Relaxed structures: P63mc ZnS(10-10) [4H polytype] on Pc Ag2ZnSiS4(010)

2 cells of ZnS(10-10) on 2 of Ag2ZnSiS4(010), with [1-210] along [101]; the film is strained by +3.8% and +2.8% in the plane and −2.5% along its normal. The learned potential PET-MAD placed the film on the substrate, for up to three pairs of terminations. DFT then relaxed up to 6 Å on each side of the interface, with the rest of the substrate held and the rest of the film rigid, and the same atoms of each slab alone.

The strained slab of P63mc ZnS(10-10) [4H polytype] alone (48 S and 48 Zn atoms), relaxed in r2SCAN+rVV10:
96
Lattice="-0.0649 7.8577 0 -12.8041 0 0 0 0 32" pbc="T T F"
S -8.782 2.002 6.899
S -8.816 5.93 6.905
Zn -6.7 2.003 7.507
Zn -6.733 5.931 7.507
S -11.914 0.038 7.888
Zn -9.606 0.033 7.873
S -11.947 3.967 7.888
Zn -9.639 3.96 7.873
S -5.51 0.044 7.972
S -5.543 3.974 7.972
Zn -3.288 0.035 8.514
Zn -3.322 3.964 8.514
Zn -12.423 2 8.927
Zn -12.457 5.929 8.927
S -2.258 2.008 8.985
S -2.292 5.936 8.985
S -8.705 0.041 10.174
Zn -6.386 0.04 10.25
S -8.737 3.97 10.173
Zn -6.418 3.969 10.25
S -11.88 2.01 11.225
Zn -9.513 2.001 11.203
S -5.462 2.009 11.17
Zn -3.081 1.997 11.216
S -11.913 5.939 11.224
Zn -9.545 5.93 11.203
S -5.493 5.938 11.17
Zn -3.113 5.926 11.215
Zn -12.663 0.044 12.232
S -2.239 0.036 12.204
Zn -12.695 3.973 12.232
S -2.271 3.965 12.204
S -8.656 2.002 13.387
Zn -6.277 2.01 13.36
S -8.689 5.931 13.387
Zn -6.309 5.939 13.36
S -11.837 0.047 14.415
Zn -9.465 0.031 14.406
S -5.434 0.049 14.383
Zn -3.063 0.028 14.389
S -11.869 3.976 14.415
Zn -9.497 3.96 14.406
S -5.467 3.978 14.383
Zn -3.095 3.957 14.389
Zn -12.679 2.008 15.437
S -2.255 2 15.409
Zn -12.712 5.937 15.437
S -2.287 5.929 15.409
S -8.64 0.038 16.593
Zn -6.261 0.046 16.565
S -8.673 3.967 16.593
Zn -6.293 3.975 16.565
S -11.853 2.011 17.62
Zn -9.481 1.995 17.611
S -5.451 2.014 17.588
Zn -3.079 1.993 17.595
S -11.885 5.94 17.62
Zn -9.514 5.924 17.611
S -5.483 5.943 17.588
Zn -3.112 5.922 17.595
Zn -12.663 0.044 18.643
S -2.239 0.036 18.615
Zn -12.695 3.973 18.643
S -2.271 3.965 18.615
S -8.656 2.002 19.798
Zn -6.277 2.01 19.771
S -8.689 5.931 19.798
Zn -6.309 5.939 19.771
S -11.843 0.044 20.835
Zn -9.463 0.034 20.785
S -5.46 0.048 20.779
Zn -3.092 0.036 20.795
S -11.876 3.973 20.835
Zn -9.496 3.963 20.785
S -5.492 3.977 20.779
Zn -3.125 3.965 20.795
Zn -12.801 2.004 21.752
S -2.318 2.004 21.83
Zn -12.834 5.933 21.752
S -2.35 5.933 21.83
S -8.643 0.045 23.022
S -8.675 3.974 23.022
Zn -6.005 0.037 23.075
Zn -6.038 3.966 23.075
Zn -9.705 2.001 23.492
Zn -9.737 5.93 23.492
S -11.924 2.009 24.033
S -11.957 5.938 24.033
S -5.53 2.004 24.117
Zn -3.221 1.998 24.128
S -5.563 5.933 24.117
Zn -3.254 5.927 24.128
Zn -0.28 0.038 24.497
Zn -0.313 3.967 24.497
S -2.364 0.038 25.101
S -2.396 3.967 25.101
